Relaxed structures from a DFT study of the reaction AsH3(g) → AsH2* + H* (dissociative adsorption; AsH2 goes to the Ge adatom and H to the Ge rest atom) at an adatom and the nearest rest atom (bare Ge and bare Ge) on clean Ge(111)-2×2 with adatoms

They can include metastable forms and reference structures, such as a clean host or a free molecule. Learned potentials proposed many of the starting structures, and made any amorphous part.

A slab (Ge99H12), relaxed in r2SCAN+rVV10 with the first 36 atoms held:
111
Lattice="13.8573 0 0 6.9286 12.0007 0 0 0 30" pbc="T T F"
H 0 0 6
H 6.929 0 6
H 3.464 2 6
H 10.393 2 6
H 6.929 4 6
H 13.857 4 6
H 3.464 6 6
H 10.393 6 6
H 6.929 8.001 6
H 13.857 8.001 6
H 10.393 10.001 6
H 17.322 10.001 6
Ge 0 0 7.54
Ge 6.929 0 7.54
Ge 3.464 2 7.54
Ge 10.393 2 7.54
Ge 6.929 4 7.54
Ge 13.857 4 7.54
Ge 3.464 6 7.54
Ge 10.393 6 7.54
Ge 6.929 8.001 7.54
Ge 13.857 8.001 7.54
Ge 10.393 10.001 7.54
Ge 17.322 10.001 7.54
Ge 2.309 0 8.357
Ge 9.238 0 8.357
Ge 5.774 2 8.357
Ge 12.703 2 8.357
Ge 2.309 4 8.357
Ge 9.238 4 8.357
Ge 5.774 6 8.357
Ge 12.703 6 8.357
Ge 9.238 8.001 8.357
Ge 16.167 8.001 8.357
Ge 5.774 10.001 8.357
Ge 12.703 10.001 8.357
Ge 2.306 0.008 10.807
Ge 5.774 2 10.759
Ge 12.711 2.001 10.807
Ge 2.306 3.993 10.808
Ge 9.234 4.008 10.807
Ge 5.783 6.001 10.807
Ge 12.703 6 10.759
Ge 9.234 7.993 10.807
Ge 16.163 8.008 10.807
Ge 5.774 10.001 10.76
Ge 12.711 10.001 10.807
Ge 16.163 11.994 10.807
Ge 4.631 0.019 11.596
Ge 8.061 2 11.596
Ge 4.631 3.98 11.596
Ge 11.56 4.019 11.596
Ge 14.99 6 11.596
Ge 4.631 8.02 11.596
Ge 11.56 7.979 11.596
Ge 8.062 10 11.596
Ge 18.489 11.98 11.596
Ge 1.155 2 11.67
Ge 8.084 6 11.669
Ge 15.013 10.001 11.67
Ge 4.66 0.073 14.047
Ge 7.997 2.001 14.046
Ge 4.662 3.926 14.046
Ge 11.589 4.073 14.047
Ge 14.926 6.001 14.047
Ge 11.591 7.925 14.046
Ge 4.661 8.074 14.046
Ge 7.997 10.002 14.045
Ge 18.519 11.926 14.045
Ge 1.155 2.002 14.145
Ge 8.084 6.002 14.145
Ge 15.012 10.002 14.145
Ge 10.392 1.996 14.475
Ge 3.465 5.998 14.475
Ge 10.392 9.997 14.476
Ge 0.004 0.007 15.002
Ge 3.457 1.999 15.002
Ge 6.933 4.007 15.002
Ge 13.86 3.994 15.002
Ge 10.386 5.999 15.003
Ge 6.932 7.995 15.001
Ge 13.862 8.007 15.002
Ge 17.315 10 15.002
Ge 13.86 11.995 15.002
Ge 10.39 2.023 16.866
Ge 17.314 6.02 16.866
Ge 10.391 10.023 16.867
Ge 6.844 0.153 17.503
Ge 3.633 2.012 17.503
Ge 6.839 3.862 17.502
Ge 13.772 4.153 17.504
Ge 10.561 6.012 17.504
Ge 13.768 7.863 17.503
Ge 6.843 8.154 17.501
Ge 17.489 10.012 17.502
Ge 20.696 11.862 17.502
Ge 9.291 0.101 18.022
Ge 12.596 2.007 18.026
Ge 9.287 3.922 18.03
Ge 16.219 4.1 18.024
Ge 5.668 6.007 18.024
Ge 16.215 7.922 18.031
Ge 9.291 8.101 18.023
Ge 12.597 10.008 18.027
Ge 9.287 11.923 18.031
Ge 5.774 2.006 18.762
Ge 12.701 6.007 18.763
Ge 19.63 10.006 18.761
Ge 10.391 2.003 19.458
Ge 17.322 6.006 19.458
Ge 10.39 10.005 19.459

A slab (AsGe99H15), relaxed in r2SCAN+rVV10 with the first 36 atoms held:
115
Lattice="13.8573 0 0 6.9286 12.0007 0 0 0 30" pbc="T T F"
H 0 0 6
H 6.929 0 6
H 3.464 2 6
H 10.393 2 6
H 6.929 4 6
H 13.857 4 6
H 3.464 6 6
H 10.393 6 6
H 6.929 8.001 6
H 13.857 8.001 6
H 10.393 10.001 6
H 17.322 10.001 6
Ge 0 0 7.54
Ge 6.929 0 7.54
Ge 3.464 2 7.54
Ge 10.393 2 7.54
Ge 6.929 4 7.54
Ge 13.857 4 7.54
Ge 3.464 6 7.54
Ge 10.393 6 7.54
Ge 6.929 8.001 7.54
Ge 13.857 8.001 7.54
Ge 10.393 10.001 7.54
Ge 17.322 10.001 7.54
Ge 2.309 0 8.357
Ge 9.238 0 8.357
Ge 5.774 2 8.357
Ge 12.703 2 8.357
Ge 2.309 4 8.357
Ge 9.238 4 8.357
Ge 5.774 6 8.357
Ge 12.703 6 8.357
Ge 9.238 8.001 8.357
Ge 16.167 8.001 8.357
Ge 5.774 10.001 8.357
Ge 12.703 10.001 8.357
Ge 2.304 0.004 10.807
Ge 5.775 1.999 10.758
Ge 12.704 2 10.807
Ge 9.238 4.008 10.807
Ge 16.161 3.996 10.808
Ge 5.782 6.004 10.808
Ge 12.703 6 10.764
Ge 9.239 7.999 10.807
Ge 16.168 8 10.806
Ge 5.775 10 10.764
Ge 12.71 9.997 10.808
Ge 16.167 11.992 10.808
Ge 4.631 0.018 11.589
Ge 8.062 2 11.589
Ge 4.631 3.98 11.591
Ge 11.56 4.02 11.605
Ge 14.989 5.999 11.605
Ge 4.632 8.021 11.605
Ge 11.561 7.978 11.606
Ge 8.06 10 11.605
Ge 18.49 11.979 11.606
Ge 15.007 1.998 11.653
Ge 8.088 6.004 11.654
Ge 15.017 9.992 11.652
Ge 4.651 0.045 14.036
Ge 8.027 1.996 14.036
Ge 4.65 3.947 14.04
Ge 14.986 1.996 14.122
Ge 11.591 4.065 14.058
Ge 8.101 6.021 14.124
Ge 14.935 5.997 14.058
Ge 11.59 7.928 14.06
Ge 4.661 8.066 14.058
Ge 8.006 9.996 14.057
Ge 15.031 9.969 14.121
Ge 18.52 11.928 14.059
Ge 10.408 1.995 14.521
Ge 17.319 6.006 14.525
Ge 10.389 9.985 14.522
Ge 3.441 1.995 14.929
Ge 6.945 4.019 14.931
Ge 13.875 11.97 14.921
Ge 0.008 0 15.011
Ge 13.865 3.99 15.009
Ge 10.39 5.995 15.012
Ge 6.934 7.99 15.01
Ge 13.863 8.001 15.012
Ge 17.319 9.996 15.011
Ge 10.41 1.996 16.917
Ge 17.32 6.007 16.921
Ge 10.394 9.986 16.919
Ge 3.378 1.996 17.422
Ge 6.977 4.075 17.425
Ge 13.911 11.909 17.411
Ge 13.774 4.12 17.511
Ge 10.559 6.012 17.516
Ge 13.796 7.849 17.516
Ge 6.87 8.135 17.511
Ge 17.487 9.979 17.516
Ge 20.698 11.863 17.514
Ge 5.782 1.988 17.856
Ge 9.37 0.092 18.125
Ge 12.595 1.991 18.089
Ge 9.366 3.896 18.126
Ge 16.202 4.15 18.131
Ge 5.629 6.048 18.131
Ge 16.229 7.896 18.095
Ge 9.303 8.093 18.091
Ge 12.559 9.934 18.131
Ge 9.269 11.838 18.127
Ge 12.711 5.989 18.743
Ge 5.783 9.989 18.742
Ge 10.432 1.993 19.639
Ge 10.38 9.965 19.647
Ge 17.309 6.025 19.65
As 5.784 1.943 20.364
H 5.07 0.792 21.014
H 7.119 1.87 21.049
H 5.162 3.104 21.085

A slab (AsGe99H15, net moment 2 μB), relaxed in r2SCAN+rVV10 with the first 36 atoms held:
115
Lattice="13.8573 0 0 6.9286 12.0007 0 0 0 30" pbc="T T F"
H 0 0 6
H 6.929 0 6
H 3.464 2 6
H 10.393 2 6
H 6.929 4 6
H 13.857 4 6
H 3.464 6 6
H 10.393 6 6
H 6.929 8.001 6
H 13.857 8.001 6
H 10.393 10.001 6
H 17.322 10.001 6
Ge 0 0 7.54
Ge 6.929 0 7.54
Ge 3.464 2 7.54
Ge 10.393 2 7.54
Ge 6.929 4 7.54
Ge 13.857 4 7.54
Ge 3.464 6 7.54
Ge 10.393 6 7.54
Ge 6.929 8.001 7.54
Ge 13.857 8.001 7.54
Ge 10.393 10.001 7.54
Ge 17.322 10.001 7.54
Ge 2.309 0 8.357
Ge 9.238 0 8.357
Ge 5.774 2 8.357
Ge 12.703 2 8.357
Ge 2.309 4 8.357
Ge 9.238 4 8.357
Ge 5.774 6 8.357
Ge 12.703 6 8.357
Ge 9.238 8.001 8.357
Ge 16.167 8.001 8.357
Ge 5.774 10.001 8.357
Ge 12.703 10.001 8.357
Ge 2.303 0.004 10.807
Ge 5.773 2.001 10.758
Ge 12.703 2 10.806
Ge 9.238 4.009 10.808
Ge 16.16 3.996 10.807
Ge 5.781 6.004 10.807
Ge 12.702 6.001 10.762
Ge 9.238 8 10.806
Ge 16.167 8.001 10.807
Ge 5.774 10.001 10.762
Ge 12.71 9.997 10.808
Ge 16.166 11.993 10.808
Ge 4.631 0.019 11.589
Ge 8.061 2 11.589
Ge 4.631 3.98 11.589
Ge 11.561 4.022 11.603
Ge 14.987 5.999 11.603
Ge 4.633 8.022 11.603
Ge 11.561 7.978 11.604
Ge 8.058 10 11.604
Ge 18.489 11.978 11.604
Ge 15.005 2 11.653
Ge 8.087 6.006 11.654
Ge 15.016 9.994 11.653
Ge 4.647 0.051 14.037
Ge 8.023 2.002 14.038
Ge 4.648 3.952 14.037
Ge 14.981 2 14.122
Ge 11.588 4.072 14.056
Ge 8.1 6.028 14.123
Ge 14.93 6.002 14.056
Ge 11.587 7.933 14.056
Ge 4.66 8.072 14.056
Ge 8.002 10.001 14.056
Ge 15.028 9.973 14.123
Ge 18.516 11.932 14.056
Ge 10.404 2 14.514
Ge 17.316 6.011 14.517
Ge 10.386 9.991 14.52
Ge 3.435 2.001 14.927
Ge 6.943 4.027 14.929
Ge 13.872 11.974 14.926
Ge 0.003 0.004 15.01
Ge 13.861 3.995 15.01
Ge 10.389 6.001 15.012
Ge 6.932 7.995 15.011
Ge 13.859 8.005 15.012
Ge 17.317 10.001 15.011
Ge 10.404 2.012 16.909
Ge 17.311 6.022 16.911
Ge 10.384 9.999 16.913
Ge 3.369 2.006 17.42
Ge 6.972 4.087 17.423
Ge 13.902 11.921 17.419
Ge 13.763 4.135 17.514
Ge 10.552 6.026 17.516
Ge 13.788 7.861 17.516
Ge 6.864 8.151 17.515
Ge 17.481 9.991 17.515
Ge 20.69 11.875 17.514
Ge 5.773 2.003 17.856
Ge 9.363 0.108 18.116
Ge 12.585 2.004 18.087
Ge 9.362 3.904 18.121
Ge 16.194 4.165 18.12
Ge 5.62 6.062 18.121
Ge 16.223 7.905 18.092
Ge 9.297 8.109 18.095
Ge 12.547 9.947 18.126
Ge 9.264 11.845 18.127
Ge 12.703 6.003 18.746
Ge 5.775 10.003 18.745
Ge 10.426 2.002 19.634
Ge 17.305 6.033 19.641
Ge 10.375 9.975 19.651
As 5.766 1.97 20.363
H 5.041 0.831 21.02
H 7.096 1.892 21.055
H 5.149 3.142 21.07

A slab (AsGe99H15), relaxed in r2SCAN+rVV10 with the first 36 atoms held:
115
Lattice="13.8573 0 0 6.9286 12.0007 0 0 0 30" pbc="T T F"
H 0 0 6
H 6.929 0 6
H 3.464 2 6
H 10.393 2 6
H 6.929 4 6
H 13.857 4 6
H 3.464 6 6
H 10.393 6 6
H 6.929 8.001 6
H 13.857 8.001 6
H 10.393 10.001 6
H 17.322 10.001 6
Ge 0 0 7.54
Ge 6.929 0 7.54
Ge 3.464 2 7.54
Ge 10.393 2 7.54
Ge 6.929 4 7.54
Ge 13.857 4 7.54
Ge 3.464 6 7.54
Ge 10.393 6 7.54
Ge 6.929 8.001 7.54
Ge 13.857 8.001 7.54
Ge 10.393 10.001 7.54
Ge 17.322 10.001 7.54
Ge 2.309 0 8.357
Ge 9.238 0 8.357
Ge 5.774 2 8.357
Ge 12.703 2 8.357
Ge 2.309 4 8.357
Ge 9.238 4 8.357
Ge 5.774 6 8.357
Ge 12.703 6 8.357
Ge 9.238 8.001 8.357
Ge 16.167 8.001 8.357
Ge 5.774 10.001 8.357
Ge 12.703 10.001 8.357
Ge 2.304 0.008 10.807
Ge 5.774 2 10.76
Ge 12.711 2.001 10.808
Ge 2.305 3.993 10.808
Ge 9.233 4.009 10.807
Ge 5.783 6.001 10.807
Ge 12.702 6.001 10.76
Ge 9.233 7.993 10.808
Ge 16.162 8.008 10.807
Ge 5.774 10.001 10.76
Ge 12.711 10.001 10.807
Ge 16.162 11.994 10.808
Ge 4.631 0.019 11.595
Ge 8.061 2 11.596
Ge 4.631 3.98 11.595
Ge 11.559 4.02 11.596
Ge 14.989 6 11.596
Ge 4.631 8.021 11.595
Ge 11.559 7.98 11.596
Ge 8.061 10 11.597
Ge 18.488 11.981 11.596
Ge 1.155 2 11.669
Ge 8.083 6 11.67
Ge 15.013 10 11.668
Ge 4.66 0.074 14.045
Ge 7.997 2.002 14.046
Ge 4.662 3.928 14.045
Ge 11.588 4.075 14.047
Ge 14.926 6.002 14.047
Ge 11.59 7.926 14.046
Ge 18.518 8.076 14.046
Ge 7.997 10.002 14.048
Ge 18.519 11.927 14.047
Ge 15.011 2.002 14.144
Ge 8.082 6.002 14.145
Ge 15.012 10.001 14.143
Ge 10.393 1.998 14.475
Ge 3.465 6.001 14.475
Ge 10.393 9.999 14.475
Ge 0.004 0.007 15.003
Ge 3.457 2.001 14.997
Ge 6.932 4.007 15.002
Ge 13.86 3.994 15.001
Ge 10.384 6 15.003
Ge 6.931 7.994 15.004
Ge 13.861 8.008 15.002
Ge 17.314 10.001 15.002
Ge 13.861 11.993 14.997
Ge 10.384 2.019 16.867
Ge 17.311 6.021 16.866
Ge 10.381 10.016 16.867
Ge 6.842 0.148 17.497
Ge 3.629 2.012 17.495
Ge 6.836 3.863 17.504
Ge 13.768 4.151 17.503
Ge 10.558 6.012 17.506
Ge 13.765 7.863 17.503
Ge 6.84 8.15 17.508
Ge 17.487 10.01 17.504
Ge 20.693 11.863 17.505
Ge 9.288 0.098 18.023
Ge 12.591 2.006 18.028
Ge 9.284 3.92 18.032
Ge 16.215 4.1 18.017
Ge 5.66 6.004 18.029
Ge 16.211 7.921 18.033
Ge 9.288 8.101 18.029
Ge 12.591 10.007 18.026
Ge 9.284 11.923 18.026
Ge 5.772 2 18.752
Ge 12.701 6.005 18.761
Ge 19.629 10.005 18.763
Ge 10.387 2.004 19.459
Ge 17.311 5.994 19.462
Ge 10.39 10.015 19.459
H 2.689 1.742 20.607
As 3.454 2.51 21.671
H 4.1 1.238 22.184
H 2.298 2.378 22.653

A slab (AsGe99H15), relaxed in r2SCAN+rVV10 with the first 36 atoms held:
115
Lattice="13.8573 0 0 6.9286 12.0007 0 0 0 30" pbc="T T F"
H 0 0 6
H 6.929 0 6
H 3.464 2 6
H 10.393 2 6
H 6.929 4 6
H 13.857 4 6
H 3.464 6 6
H 10.393 6 6
H 6.929 8.001 6
H 13.857 8.001 6
H 10.393 10.001 6
H 17.322 10.001 6
Ge 0 0 7.54
Ge 6.929 0 7.54
Ge 3.464 2 7.54
Ge 10.393 2 7.54
Ge 6.929 4 7.54
Ge 13.857 4 7.54
Ge 3.464 6 7.54
Ge 10.393 6 7.54
Ge 6.929 8.001 7.54
Ge 13.857 8.001 7.54
Ge 10.393 10.001 7.54
Ge 17.322 10.001 7.54
Ge 2.309 0 8.357
Ge 9.238 0 8.357
Ge 5.774 2 8.357
Ge 12.703 2 8.357
Ge 2.309 4 8.357
Ge 9.238 4 8.357
Ge 5.774 6 8.357
Ge 12.703 6 8.357
Ge 9.238 8.001 8.357
Ge 16.167 8.001 8.357
Ge 5.774 10.001 8.357
Ge 12.703 10.001 8.357
Ge 2.304 0.008 10.807
Ge 5.774 2.001 10.76
Ge 12.711 2.001 10.808
Ge 2.305 3.993 10.808
Ge 9.234 4.009 10.807
Ge 5.782 6.001 10.808
Ge 12.703 6.001 10.76
Ge 9.233 7.993 10.808
Ge 16.162 8.009 10.807
Ge 5.773 10.001 10.76
Ge 12.711 10.001 10.808
Ge 16.162 11.994 10.807
Ge 4.63 0.02 11.595
Ge 8.061 2.001 11.594
Ge 4.631 3.98 11.596
Ge 11.559 4.02 11.596
Ge 14.99 6 11.595
Ge 4.631 8.02 11.597
Ge 11.559 7.98 11.595
Ge 8.06 10 11.596
Ge 18.488 11.98 11.596
Ge 1.155 2 11.67
Ge 8.083 6 11.67
Ge 15.012 10 11.669
Ge 4.66 0.076 14.045
Ge 7.999 2.003 14.044
Ge 4.662 3.926 14.047
Ge 11.589 4.075 14.047
Ge 14.927 6.001 14.046
Ge 11.59 7.926 14.045
Ge 18.518 8.076 14.048
Ge 7.998 10.002 14.047
Ge 18.519 11.927 14.047
Ge 15.011 2.002 14.146
Ge 8.083 6.002 14.146
Ge 15.011 10.003 14.143
Ge 10.394 1.999 14.474
Ge 3.465 5.999 14.475
Ge 10.394 9.999 14.474
Ge 0.004 0.007 15.004
Ge 3.456 2 15.002
Ge 6.933 4.007 15.002
Ge 13.86 3.995 15.003
Ge 10.385 6.001 15.003
Ge 6.932 7.995 15.004
Ge 13.861 8.007 14.998
Ge 17.313 10.001 15.002
Ge 13.861 11.997 14.996
Ge 10.386 2.016 16.865
Ge 17.314 6.013 16.866
Ge 10.375 10.016 16.865
Ge 6.843 0.15 17.494
Ge 3.631 2.008 17.505
Ge 6.839 3.86 17.504
Ge 13.77 4.152 17.506
Ge 10.56 6.01 17.506
Ge 13.766 7.86 17.497
Ge 6.841 8.151 17.507
Ge 17.487 10.01 17.504
Ge 20.694 11.862 17.507
Ge 9.288 0.097 18.024
Ge 12.591 2.006 18.028
Ge 9.287 3.918 18.031
Ge 16.218 4.097 18.027
Ge 5.664 6.004 18.027
Ge 16.213 7.919 18.026
Ge 9.289 8.098 18.029
Ge 12.591 10.006 18.008
Ge 9.285 11.92 18.034
Ge 5.775 1.999 18.759
Ge 12.702 6.008 18.763
Ge 19.626 10.004 18.764
Ge 10.385 1.999 19.459
Ge 17.317 6.006 19.459
Ge 10.402 10.006 19.459
H 15.063 9.639 20.192
H 14.253 11.605 20.684
As 14.392 10.273 21.402
H 15.739 10.677 21.981
